Relaxed crystal structures

TaIr3 (Pm-3m), relaxed in PBE:
{"group": "Pm-3m", "cell": {"a": 3.923}, "sites": [["Ta", "1a", 0, 0, 0], ["Ir", "3c", 0, 0.5, 0.5]]}

TaB (Cmcm), relaxed in PBE:
{"group": "Cmcm", "cell": {"a": 3.293, "b": 8.719, "c": 3.164}, "sites": [["Ta", "4c", 0, 0.1454, 0.25], ["B", "4c", 0, 0.4404, 0.25]]}

Ti2TaB6 (P6/mmm), relaxed in PBE:
{"group": "P6/mmm", "cell": {"a": 5.295, "c": 3.254}, "sites": [["Ta", "1a", 0, 0, 0], ["Ti", "2c", "1/3", "2/3", 0], ["B", "6k", 0.3357, 0, 0.5]]}

TaV3B4 (Pmm2), relaxed in PBE:
{"group": "Pmm2", "cell": {"a": 3.02, "b": 3.12, "c": 8.241}, "sites": [["Ta", "1a", 0, 0, 0.146], ["V", "1b", 0, 0.5, 0.6432], ["V", "1c", 0.5, 0, 0.8439], ["V", "1d", 0.5, 0.5, 0.3598], ["B", "1a", 0, 0, 0.4414], ["B", "1b", 0, 0.5, 0.9246], ["B", "1c", 0.5, 0, 0.5623], ["B", "1d", 0.5, 0.5, 0.0449]]}

TiTaB3 (Cmcm), relaxed in PBE:
{"group": "Cmcm", "cell": {"a": 3.265, "b": 19.268, "c": 3.085}, "sites": [["Ta", "4c", 0, 0.2025, 0.25], ["Ti", "4c", 0, 0.9321, 0.25], ["B", "4c", 0, 0.3378, 0.25], ["B", "4c", 0, 0.6131, 0.25], ["B", "4c", 0, 0.5225, 0.25]]}

TaRe2B6 (Cmcm), relaxed in PBE:
{"group": "Cmcm", "cell": {"a": 8.774, "b": 5.086, "c": 7.688}, "sites": [["Ta", "4c", 0, 0.3329, 0.25], ["Re", "8g", 0.3325, 0.334, 0.25], ["B", "8f", 0, 0.329, 0.5415], ["B", "16h", 0.3322, 0.335, 0.5423]]}

Hf2TaB6 (P6/mmm), relaxed in PBE:
{"group": "P6/mmm", "cell": {"a": 5.418, "c": 3.426}, "sites": [["Ta", "1a", 0, 0, 0], ["Hf", "2c", "1/3", "2/3", 0], ["B", "6k", 0.3315, 0, 0.5]]}

Ti2TaB6 (R-3m), relaxed in PBE:
{"group": "R-3m", "cell": {"a": 5.295, "c": 9.763}, "sites": [["Ta", "3a", 0, 0, 0], ["Ti", "6c", 0, 0, 0.3329], ["B", "18g", 0.3319, 0, 0.5]]}

TiTaVB6 (R3m), relaxed in PBE:
{"group": "R3m", "cell": {"a": 5.277, "c": 9.604}, "sites": [["Ta", "3a", 0, 0, 0], ["Ti", "3a", 0, 0, 0.3313], ["V", "3a", 0, 0, 0.6658], ["B", "18c", 0.3312, -0.0006, 0.4991]]}
